Relaxed crystal structures

Cu11MnSiO4(PO4)3 (Pm), relaxed in r2SCAN:
{"group": "Pm", "cell": {"a": 10.987, "b": 6.308, "c": 5.352, "beta": 91.46}, "sites": [["Mn", "1a", 0.1771, 0, 0.6803], ["Cu", "1a", 0.8601, 0, 0.2507], ["Cu", "2c", 0.0562, 0.1996, 0.2285], ["Cu", "2c", 0.9393, 0.2001, 0.7647], ["Cu", "1b", 0.6326, 0.5, 0.7323], ["Cu", "1b", 0.3765, 0.5, 0.2926], ["Cu", "2c", 0.5631, 0.294, 0.2264], ["Cu", "2c", 0.4388, 0.295, 0.7711], ["Si", "1a", 0.333, 0, 0.1907], ["P", "1a", 0.6724, 0, 0.8062], ["P", "1b", 0.1637, 0.5, 0.8368], ["P", "1b", 0.8319, 0.5, 0.1823], ["O", "1a", 0.334, 0, 0.886], ["O", "1a", 0.6702, 0, 0.0928], ["O", "1b", 0.1417, 0.5, 0.1173], ["O", "1b", 0.8459, 0.5, 0.8977], ["O", "2c", 0.1041, 0.3008, 0.713], ["O", "1a", 0.8048, 0, 0.7116], ["O", "2c", 0.8924, 0.3029, 0.3054], ["O", "1a", 0.1917, 0, 0.2902], ["O", "2c", 0.6079, 0.1975, 0.6943], ["O", "1b", 0.2989, 0.5, 0.7728], ["O", "2c", 0.3987, 0.2066, 0.312], ["O", "1b", 0.6973, 0.5, 0.2556]]}

GdCu11(PO4)4 (Pm), relaxed in r2SCAN:
{"group": "Pm", "cell": {"a": 15.086, "b": 5.641, "c": 4.886, "beta": 103.36}, "sites": [["Gd", "1a", 0.2181, 0, 0.6745], ["Cu", "1a", 0.9112, 0, 0.245], ["Cu", "2c", 0.0348, 0.2161, 0.1335], ["Cu", "2c", 0.8923, 0.2058, 0.8074], ["Cu", "1b", 0.5852, 0.5, 0.762], ["Cu", "1b", 0.4579, 0.5, 0.2624], ["Cu", "2c", 0.5918, 0.2882, 0.1911], ["Cu", "2c", 0.4532, 0.2827, 0.8267], ["P", "1a", 0.3565, 0, 0.2605], ["P", "1a", 0.6703, 0, 0.7638], ["P", "1b", 0.1364, 0.5, 0.7322], ["P", "1b", 0.8187, 0.5, 0.2373], ["O", "1a", 0.3708, 0, 0.9531], ["O", "1a", 0.6328, 0, 0.036], ["O", "1b", 0.0878, 0.5, -0.0218], ["O", "1b", 0.8554, 0.5, 0.963], ["O", "2c", 0.1078, 0.2713, 0.5537], ["O", "1a", 0.7726, 0, 0.8347], ["O", "2c", 0.8584, 0.276, 0.406], ["O", "1a", 0.2509, 0, 0.2239], ["O", "2c", 0.6313, 0.2232, 0.5936], ["O", "1b", 0.2399, 0.5, 0.8246], ["O", "2c", 0.396, 0.2239, 0.4202], ["O", "1b", 0.7158, 0.5, 0.1669]]}

EuCu11SiO4(PO4)3 (Cm), relaxed in r2SCAN:
{"group": "Im", "cell": {"a": 10.806, "b": 6.35, "c": 11.58, "beta": 81.9}, "sites": [["Eu", "2a", 0.2353, 0, 0.3188], ["Cu", "2a", 0.1712, 0, 0.8758], ["Cu", "2a", 0.8454, 0, 0.1324], ["Cu", "2a", 0.8594, 0, 0.613], ["Cu", "4b", 0.0487, 0.198, 0.1097], ["Cu", "4b", 0.0478, 0.2016, 0.6445], ["Cu", "4b", 0.9535, 0.2002, 0.3806], ["Cu", "4b", 0.9613, 0.1889, 0.8994], ["Si", "2a", 0.3305, 0, 0.0684], ["P", "2a", 0.3291, 0, 0.6042], ["P", "2a", 0.6833, 0, 0.4037], ["P", "2a", 0.678, 0, 0.9359], ["O", "2a", 0.3557, 0, 0.929], ["O", "2a", 0.3659, 0, 0.4703], ["O", "2a", 0.6598, 0, 0.537], ["O", "2a", 0.6642, 0, 0.0693], ["O", "2a", 0.1798, 0, 0.1192], ["O", "2a", 0.1862, 0, 0.6384], ["O", "4b", 0.3794, 0.2022, 0.1384], ["O", "4b", 0.3829, 0.1964, 0.6572], ["O", "2a", 0.8248, 0, 0.3543], ["O", "2a", 0.8189, 0, 0.8812], ["O", "4b", 0.1197, 0.3014, 0.3893], ["O", "4b", 0.127, 0.3029, 0.8513]]}

EuCu11SiO4(PO4)3 (Cm), relaxed in r2SCANh:
{"group": "Im", "cell": {"a": 10.737, "b": 6.339, "c": 11.767, "beta": 82.11}, "sites": [["Eu", "2a", 0.241, 0, 0.3146], ["Cu", "2a", 0.1766, 0, 0.8712], ["Cu", "2a", 0.8382, 0, 0.1403], ["Cu", "2a", 0.8537, 0, 0.6142], ["Cu", "4b", 0.0471, 0.1999, 0.1146], ["Cu", "4b", 0.0477, 0.2029, 0.6386], ["Cu", "4b", 0.955, 0.2041, 0.3789], ["Cu", "4b", 0.9621, 0.1917, 0.8949], ["Si", "2a", 0.3289, 0, 0.067], ["P", "2a", 0.327, 0, 0.6038], ["P", "2a", 0.6841, 0, 0.406], ["P", "2a", 0.6796, 0, 0.935], ["O", "2a", 0.3565, 0, 0.9303], ["O", "2a", 0.3618, 0, 0.473], ["O", "2a", 0.6616, 0, 0.5364], ["O", "2a", 0.6631, 0, 0.0659], ["O", "2a", 0.1777, 0, 0.1151], ["O", "2a", 0.1841, 0, 0.6401], ["O", "4b", 0.3785, 0.2024, 0.1351], ["O", "4b", 0.3813, 0.1964, 0.6557], ["O", "2a", 0.8257, 0, 0.3572], ["O", "2a", 0.8224, 0, 0.8854], ["O", "4b", 0.123, 0.3016, 0.3879], ["O", "4b", 0.127, 0.3031, 0.8551]]}

GdCu11(BO4)(PO4)3 (Cm), relaxed in r2SCAN:
{"group": "Im", "cell": {"a": 10.681, "b": 6.256, "c": 11.587, "beta": 79.48}, "sites": [["Gd", "2a", 0.234, 0, 0.3076], ["Cu", "2a", 0.186, 0, 0.8987], ["Cu", "2a", 0.8436, 0, 0.1345], ["Cu", "2a", 0.8393, 0, 0.6189], ["Cu", "4b", 0.0499, 0.1996, 0.1016], ["Cu", "4b", 0.0304, 0.2063, 0.6395], ["Cu", "4b", 0.952, 0.2077, 0.4097], ["Cu", "4b", 0.9737, 0.1917, 0.8811], ["B", "2a", 0.3212, 0, 0.0835], ["P", "2a", 0.3176, 0, 0.5903], ["P", "2a", 0.6909, 0, 0.4011], ["P", "2a", 0.6844, 0, 0.9351], ["O", "2a", 0.3573, 0, 0.9611], ["O", "2a", 0.3565, 0, 0.4539], ["O", "2a", 0.6528, 0, 0.5352], ["O", "2a", 0.6561, 0, 0.0683], ["O", "2a", 0.1769, 0, 0.1279], ["O", "2a", 0.1718, 0, 0.6246], ["O", "4b", 0.3604, 0.191, 0.1504], ["O", "4b", 0.3739, 0.1969, 0.641], ["O", "2a", 0.8374, 0, 0.3599], ["O", "2a", 0.8294, 0, 0.8835], ["O", "4b", 0.1299, 0.2992, 0.3843], ["O", "4b", 0.1414, 0.2995, 0.8454]]}

Cu21Mn3Si3O12(PO4)5 (P3), relaxed in r2SCAN:
{"group": "P3", "cell": {"a": 12.686, "c": 5.364}, "sites": [["Mn", "3d", 0.6711, 0.0835, 0.6798], ["Cu", "3d", 0.0659, 0.936, 0.2517], ["Cu", "3d", 0.1327, 0.0674, 0.7571], ["Cu", "3d", 0.5639, 0.9284, 0.2167], ["Cu", "3d", 0.5617, 0.1255, 0.2306], ["Cu", "3d", 0.3668, 0.9311, 0.2455], ["Cu", "3d", 0.4354, 0.068, 0.7499], ["Cu", "3d", 0.4374, 0.869, 0.7628], ["Si", "3d", 0.333, 0.1647, 0.1748], ["P", "3d", 0.1663, 0.3375, 0.8157], ["P", "1b", "1/3", "2/3", 0.1939], ["P", "1c", "2/3", "1/3", 0.8252], ["O", "3d", 0.3374, 0.1705, 0.8709], ["O", "3d", 0.1755, 0.3465, 0.1], ["O", "1b", "1/3", "2/3", 0.9076], ["O", "1c", "2/3", "1/3", 0.1087], ["O", "3d", 0.1964, 0.0996, 0.2848], ["O", "3d", 0.1048, 0.8996, 0.7211], ["O", "3d", 0.4015, 0.0961, 0.2857], ["O", "3d", 0.3962, 0.797, 0.3021], ["O", "3d", 0.6963, 0.0993, 0.2926], ["O", "3d", 0.5997, 0.8962, 0.6991], ["O", "3d", 0.6027, 0.202, 0.7189], ["O", "3d", 0.3023, 0.8999, 0.7099]]}

Cu10MnPd(PO4)4 (P1), relaxed in r2SCAN:
{"group": "P1", "cell": {"a": 12.012, "b": 6.131, "c": 5.305, "alpha": 93.64, "beta": 87.12, "gamma": 101.36}, "sites": [["Mn", "1a", 0.1747, 0.034, 0.8096], ["Pd", "1a", 0.4599, 0.5453, 0.1148], ["Cu", "1a", 0.9185, 1.001, 0.2105], ["Cu", "1a", 0.1442, 0.2509, 0.2771], ["Cu", "1a", 0.0861, 0.8107, 0.3147], ["Cu", "1a", 0.9233, 0.1692, 0.7217], ["Cu", "1a", 0.8316, 0.7356, 0.7768], ["Cu", "1a", 0.608, 0.5191, 0.7475], ["Cu", "1a", 0.5838, 0.2949, 0.2666], ["Cu", "1a", 0.6704, 0.7425, 0.1658], ["Cu", "1a", 0.4305, 0.2438, 0.7654], ["Cu", "1a", 0.4193, 0.659, 0.6734], ["P", "1a", 0.338, 0.991, 0.268], ["P", "1a", 0.6562, 0.0101, 0.7598], ["P", "1a", 0.1528, 0.5042, 0.831], ["P", "1a", 0.8549, 0.4861, 0.1855], ["O", "1a", 0.3252, 0.016, 0.9821], ["O", "1a", 0.6421, 0.0117, 0.05], ["O", "1a", 0.1266, 0.5069, 0.1196], ["O", "1a", 0.8714, 0.4821, 0.8955], ["O", "1a", 0.0832, 0.2778, 0.7108], ["O", "1a", 0.1168, 0.7046, 0.726], ["O", "1a", 0.779, -0.0196, 0.6692], ["O", "1a", 0.8891, 0.2867, 0.2914], ["O", "1a", 0.9256, 0.7065, 0.3074], ["O", "1a", 0.2207, 1.0329, 0.4014], ["O", "1a", 0.635, 0.2244, 0.6612], ["O", "1a", 0.5771, 0.8064, 0.6294], ["O", "1a", 0.275, 0.4821, 0.7598], ["O", "1a", 0.4297, 0.1782, 0.3806], ["O", "1a", 0.353, 0.7643, 0.3345], ["O", "1a", 0.7301, 0.5001, 0.2693]]}

Cu21Mn3Si3O12(PO4)5 (P1), relaxed in r2SCAN:
{"group": "P1", "cell": {"a": 12.604, "b": 12.574, "c": 5.344, "alpha": 89.99, "beta": 88.22, "gamma": 119.89}, "sites": [["Mn", "1a", 0.6584, 0.0765, 0.7409], ["Mn", "1a", 0.8983, 0.5801, 0.6735], ["Mn", "1a", 0.392, 0.3166, 0.6739], ["Cu", "1a", 0.0867, 0.9447, 0.2944], ["Cu", "1a", 0.0855, 0.1423, 0.2947], ["Cu", "1a", 0.9044, 0.9528, 0.1491], ["Cu", "1a", 0.1037, 0.0513, 0.8688], ["Cu", "1a", 0.9157, 0.0571, 0.7202], ["Cu", "1a", 0.9144, 0.8548, 0.7202], ["Cu", "1a", 0.59, 0.9392, 0.2434], ["Cu", "1a", 0.0909, 0.6496, 0.2647], ["Cu", "1a", 0.3911, 0.4459, 0.1348], ["Cu", "1a", 0.5814, 0.1342, 0.266], ["Cu", "1a", 0.8984, 0.4493, 0.1664], ["Cu", "1a", 0.5839, 0.4457, 0.2688], ["Cu", "1a", 0.3887, 0.9412, 0.1787], ["Cu", "1a", 0.0863, 0.4451, 0.2823], ["Cu", "1a", 0.5831, 0.6422, 0.2703], ["Cu", "1a", 0.4155, 0.0584, 0.7305], ["Cu", "1a", 0.9117, 0.3554, 0.7262], ["Cu", "1a", 0.5961, 0.5475, 0.8475], ["Cu", "1a", 0.4176, 0.8588, 0.7277], ["Cu", "1a", 0.099, 0.5524, 0.8498], ["Cu", "1a", 0.4094, 0.5576, 0.7143], ["Si", "1a", 0.3427, 0.169, 0.1875], ["Si", "1a", 0.8462, 0.1742, 0.1986], ["Si", "1a", 0.8427, 0.6752, 0.1842], ["P", "1a", 0.1569, 0.3328, 0.8156], ["P", "1a", 0.6525, 0.8227, 0.8013], ["P", "1a", 0.1595, 0.8285, 0.8123], ["P", "1a", 0.3433, 0.6703, 0.1903], ["P", "1a", 0.656, 0.3295, 0.8235], ["O", "1a", 0.3246, 0.1633, 0.8871], ["O", "1a", 0.8236, 0.1654, 0.8976], ["O", "1a", 0.8285, 0.6645, 0.8827], ["O", "1a", 0.1866, 0.3504, 0.0933], ["O", "1a", 0.6591, 0.8295, 0.0862], ["O", "1a", 0.1757, 0.8323, 0.0953], ["O", "1a", 0.3284, 0.6603, 0.9064], ["O", "1a", 0.6759, 0.3411, 0.1038], ["O", "1a", 0.215, 0.1091, 0.3509], ["O", "1a", 0.9176, 0.1042, 0.2862], ["O", "1a", 0.9181, 0.8148, 0.2815], ["O", "1a", 0.0897, 0.8932, 0.728], ["O", "1a", 0.086, 0.197, 0.7411], ["O", "1a", 0.78, 0.889, 0.668], ["O", "1a", 0.4175, 0.1016, 0.271], ["O", "1a", 0.9183, 0.315, 0.2917], ["O", "1a", 0.711, 0.6064, 0.3347], ["O", "1a", 0.4122, 0.8054, 0.2725], ["O", "1a", 0.2184, 0.6087, 0.3369], ["O", "1a", 0.4129, 0.6069, 0.2871], ["O", "1a", 0.712, 0.107, 0.3531], ["O", "1a", 0.9151, 0.6046, 0.2837], ["O", "1a", 0.4175, 0.3116, 0.2861], ["O", "1a", 0.584, 0.8884, 0.7044], ["O", "1a", 0.0874, 0.6933, 0.7213], ["O", "1a", 0.2794, 0.3925, 0.655], ["O", "1a", 0.5865, 0.1935, 0.7436], ["O", "1a", 0.7809, 0.3919, 0.674], ["O", "1a", 0.5823, 0.3902, 0.7343], ["O", "1a", 0.2855, 0.8906, 0.6681], ["O", "1a", 0.0849, 0.3964, 0.7338], ["O", "1a", 0.5837, 0.6887, 0.7107]]}

Cu21Mn3Si3O12(PO4)5 (P1), relaxed in r2SCAN:
{"group": "P1", "cell": {"a": 10.926, "b": 12.654, "c": 5.317, "alpha": 87.4, "beta": 88.34, "gamma": 89.81}, "sites": [["Mn", "1a", 0.3192, 0.2382, 0.6739], ["Mn", "1a", 0.0813, 0.6187, 0.7324], ["Mn", "1a", 0.5803, 0.87, 0.7443], ["Cu", "1a", 0.049, 0.0792, 0.8677], ["Cu", "1a", 0.9519, 0.9283, 0.157], ["Cu", "1a", 0.1428, 0.0127, 0.2903], ["Cu", "1a", 0.9431, 0.1125, 0.2985], ["Cu", "1a", 0.8562, 0.9888, 0.725], ["Cu", "1a", 0.0582, 0.8889, 0.7199], ["Cu", "1a", 0.443, 0.3682, 0.2649], ["Cu", "1a", 0.4517, 0.1754, 0.1689], ["Cu", "1a", 0.6439, 0.2649, 0.2802], ["Cu", "1a", 0.56, 0.1365, 0.7272], ["Cu", "1a", 0.5511, 0.3276, 0.8441], ["Cu", "1a", 0.9382, 0.6139, 0.245], ["Cu", "1a", 0.1313, 0.5112, 0.2595], ["Cu", "1a", 0.9391, 0.4118, 0.177], ["Cu", "1a", 0.06, 0.3857, 0.7265], ["Cu", "1a", 0.8615, 0.4877, 0.725], ["Cu", "1a", 0.6453, 0.7637, 0.2492], ["Cu", "1a", 0.4431, 0.859, 0.2659], ["Cu", "1a", 0.4464, 0.666, 0.1805], ["Cu", "1a", 0.3599, 0.7388, 0.727], ["Cu", "1a", 0.5586, 0.6376, 0.7269], ["Si", "1a", 0.1681, 0.2572, 0.1867], ["Si", "1a", 0.1718, 0.7578, 0.1873], ["Si", "1a", 0.6723, 0.0093, 0.199], ["P", "1a", 0.6701, 0.5064, 0.1833], ["P", "1a", 0.8269, 0.2463, 0.8145], ["P", "1a", 0.3338, 0.4927, 0.8152], ["P", "1a", 0.8268, 0.7402, 0.8024], ["P", "1a", 0.3271, 0.9924, 0.8259], ["O", "1a", 0.164, 0.2463, 0.8837], ["O", "1a", 0.1621, 0.7432, 0.8842], ["O", "1a", 0.6615, 0.9947, 0.8958], ["O", "1a", 0.6616, 0.4956, 0.8984], ["O", "1a", 0.8317, 0.2614, 0.098], ["O", "1a", 0.3445, 0.5021, 0.0987], ["O", "1a", 0.8275, 0.7427, 0.0892], ["O", "1a", 0.3364, 0.0009, 0.1096], ["O", "1a", 0.1065, 0.1586, 0.3474], ["O", "1a", 0.8126, 0.0095, 0.2886], ["O", "1a", 0.1024, 0.8624, 0.2822], ["O", "1a", 0.1948, 0.9925, 0.7342], ["O", "1a", 0.8916, 0.1441, 0.7341], ["O", "1a", 0.8907, 0.8367, 0.6708], ["O", "1a", 0.6085, 0.4129, 0.3358], ["O", "1a", 0.3111, 0.2595, 0.281], ["O", "1a", 0.6029, 0.1149, 0.2906], ["O", "1a", 0.6929, 0.243, 0.7233], ["O", "1a", 0.3948, 0.3898, 0.7223], ["O", "1a", 0.3932, 0.088, 0.6852], ["O", "1a", 0.1049, 0.6552, 0.3398], ["O", "1a", 0.1021, 0.3645, 0.2771], ["O", "1a", 0.8041, 0.5088, 0.2675], ["O", "1a", 0.8929, 0.6397, 0.7098], ["O", "1a", 0.1977, 0.49, 0.7394], ["O", "1a", 0.8907, 0.3404, 0.6646], ["O", "1a", 0.6039, 0.9079, 0.3523], ["O", "1a", 0.3129, 0.7571, 0.2734], ["O", "1a", 0.6059, 0.6082, 0.2706], ["O", "1a", 0.6936, 0.7389, 0.7081], ["O", "1a", 0.3931, 0.8912, 0.7354], ["O", "1a", 0.3937, 0.5884, 0.6673]]}

Cu11MnSiO4(PO4)3 (P1), relaxed in r2SCANh:
{"group": "P1", "cell": {"a": 10.846, "b": 6.217, "c": 5.441, "alpha": 90.02, "beta": 89.48, "gamma": 90.28}, "sites": [["Mn", "1a", 0.2053, 0.0462, 0.6457], ["Cu", "1a", 0.847, -0.0266, 0.2641], ["Cu", "1a", 0.0506, 0.1717, 0.166], ["Cu", "1a", 0.0466, 0.7674, 0.2618], ["Cu", "1a", 0.9424, 0.2432, 0.7217], ["Cu", "1a", 0.9482, 0.844, 0.8195], ["Cu", "1a", 0.6474, 0.5274, 0.7237], ["Cu", "1a", 0.3587, 0.4557, 0.2992], ["Cu", "1a", 0.5545, 0.235, 0.2914], ["Cu", "1a", 0.5494, 0.6424, 0.1633], ["Cu", "1a", 0.4487, 0.3348, 0.877], ["Cu", "1a", 0.4453, 0.7274, 0.7265], ["Si", "1a", 0.326, -0.0237, 0.1821], ["P", "1a", 0.6736, 0.0191, 0.8086], ["P", "1a", 0.1688, 0.5258, 0.8176], ["P", "1a", 0.8235, 0.4846, 0.1848], ["O", "1a", 0.3417, 0.035, 0.8947], ["O", "1a", 0.6612, -0.0047, 0.0869], ["O", "1a", 0.147, 0.4823, 0.0898], ["O", "1a", 0.8392, 0.5158, 0.9076], ["O", "1a", 0.1097, 0.3401, 0.6654], ["O", "1a", 0.1128, 0.744, 0.7396], ["O", "1a", 0.8104, 0.0257, 0.7266], ["O", "1a", 0.8877, 0.2794, 0.2761], ["O", "1a", 0.8816, 0.6728, 0.33], ["O", "1a", 0.1807, -0.0309, 0.2707], ["O", "1a", 0.6101, 0.2231, 0.7121], ["O", "1a", 0.6129, 0.8284, 0.6718], ["O", "1a", 0.3059, 0.5302, 0.7428], ["O", "1a", 0.379, 0.1613, 0.3669], ["O", "1a", 0.3902, 0.7527, 0.2556], ["O", "1a", 0.6874, 0.471, 0.2637]]}

Cu21Mn3Si3O12(PO4)5 (P1), relaxed in r2SCAN:
{"group": "P1", "cell": {"a": 5.349, "b": 12.48, "c": 13.063, "alpha": 117.64, "beta": 93.03, "gamma": 90.32}, "sites": [["Cu", "1a", 0, 0, 0], ["Cu", "1a", -0.0002, 0.6264, 0.4982], ["Cu", "1a", -0.0005, 0.7306, 0.997], ["Cu", "1a", 0.0125, 0.3423, 0.4983], ["Cu", "1a", 0.0115, 0.4879, 0.9924], ["Cu", "1a", 0.0274, 0.2346, 0.9983], ["Cu", "1a", 0.3474, 0.237, 0.5746], ["Cu", "1a", 0.3757, 0.6543, 0.0746], ["Cu", "1a", 0.3818, 0.1657, 0.0832], ["Cu", "1a", 0.3845, 0.7931, 0.5827], ["Cu", "1a", 0.3981, 0.0261, 0.5717], ["Cu", "1a", 0.4342, 0.3918, 0.0624], ["Cu", "1a", 0.4949, 0.1803, 0.8971], ["Cu", "1a", 0.5051, 0.6837, 0.8972], ["Cu", "1a", 0.5197, 0.0681, 0.3969], ["Cu", "1a", 0.9231, 0.201, 0.1721], ["Cu", "1a", 0.9252, 0.8263, 0.6759], ["Cu", "1a", 0.9266, 0.7009, 0.1692], ["Cu", "1a", 0.9337, 0.3228, 0.6783], ["Cu", "1a", 0.9704, 0.1078, 0.5031], ["Cu", "1a", 0.9948, 0.8662, 0.4994], ["Mn", "1a", 0.5203, 0.4651, 0.612], ["Mn", "1a", 0.5549, 0.5434, 0.3583], ["Mn", "1a", 0.56, 0.8991, 0.1015], ["Si", "1a", 0.0257, 0.4741, 0.2112], ["Si", "1a", 0.0298, 0.5975, 0.7212], ["Si", "1a", 0.0335, 0.9819, 0.2249], ["P", "1a", 0.4031, 0.7954, 0.3552], ["P", "1a", 0.4103, 0.9168, 0.8597], ["P", "1a", 0.4218, 0.2949, 0.361], ["P", "1a", 0.4227, 0.4139, 0.8491], ["P", "1a", 0.995, 0.094, 0.7218], ["O", "1a", 0.1151, 0.798, 0.3504], ["O", "1a", 0.1219, 0.918, 0.853], ["O", "1a", 0.135, 0.2751, 0.3514], ["O", "1a", 0.134, 0.4099, 0.8442], ["O", "1a", 0.2834, 0.0976, 0.7216], ["O", "1a", 0.3302, 0.5912, 0.7269], ["O", "1a", 0.3308, 0.4753, 0.2135], ["O", "1a", 0.3338, 0.9854, 0.2259], ["O", "1a", 0.4903, 0.7266, 0.4249], ["O", "1a", 0.4936, 0.4335, 0.4357], ["O", "1a", 0.5023, 0.7362, 0.2353], ["O", "1a", 0.507, 0.8567, 0.7392], ["O", "1a", 0.5072, 0.8512, 0.93], ["O", "1a", 0.5121, 0.3639, 0.7253], ["O", "1a", 0.5209, 0.0485, 0.9331], ["O", "1a", 0.5238, 0.2447, 0.2422], ["O", "1a", 0.5232, 0.9261, 0.4265], ["O", "1a", 0.5273, 0.5447, 0.9261], ["O", "1a", 0.5336, 0.3398, 0.9081], ["O", "1a", 0.5463, 0.2408, 0.4374], ["O", "1a", 0.8787, 0.1622, 0.6573], ["O", "1a", 0.8809, 0.963, 0.6491], ["O", "1a", 0.8845, 0.0379, 0.1457], ["O", "1a", 0.8974, 0.5391, 0.1387], ["O", "1a", 0.9019, 0.4562, 0.6413], ["O", "1a", 0.9067, 0.1479, 0.8427], ["O", "1a", 0.9079, 0.6527, 0.8428], ["O", "1a", 0.9092, 0.842, 0.1491], ["O", "1a", 0.9102, 0.3364, 0.1465], ["O", "1a", 0.9169, 0.0415, 0.3481], ["O", "1a", 0.9266, 0.6644, 0.6466], ["O", "1a", 0.9328, 0.5428, 0.3414]]}
